Relaxed structures: Y8Ge5Te

In Y8Ge5Te, one Ge atom in 10 (site 1 of 2) was replaced by Si or Ni. All runs used one cell of 28 atoms, in which the atoms and the lattice relaxed.

Si substituting for Ge (site 1 of 2) in Y8Ge5Te (I-4), 1 in 10, relaxed in r2SCAN:
{"group": "P-4", "cell": {"a": 8.933, "c": 8.82}, "sites": [["Ge", "1d", 0.5, 0.5, 0.5], ["Ge", "4h", 0.1311, 0.2502, 0.3773], ["Ge", "4h", 0.2499, 0.6314, 0.1233], ["Si", "1a", 0, 0, 0], ["Te", "2g", 0, 0.5, 0.7503], ["Y", "4h", 0.0663, 0.3099, 0.065], ["Y", "4h", 0.0694, 0.1703, 0.6887], ["Y", "4h", 0.1888, 0.5668, 0.4351], ["Y", "4h", 0.3296, 0.5698, 0.8129]]}

Ni substituting for Ge (site 1 of 2) in Y8Ge5Te (I-4), 1 in 10, relaxed in r2SCAN:
{"group": "P-4", "cell": {"a": 8.879, "c": 8.905}, "sites": [["Ge", "1d", 0.5, 0.5, 0.5], ["Ge", "4h", 0.1264, 0.252, 0.3797], ["Ge", "4h", 0.2533, 0.6309, 0.1261], ["Ni", "1a", 0, 0, 0], ["Te", "2g", 0, 0.5, 0.7522], ["Y", "4h", 0.0609, 0.2957, 0.0624], ["Y", "4h", 0.0681, 0.1714, 0.6885], ["Y", "4h", 0.1891, 0.5671, 0.4346], ["Y", "4h", 0.3276, 0.5754, 0.8152]]}
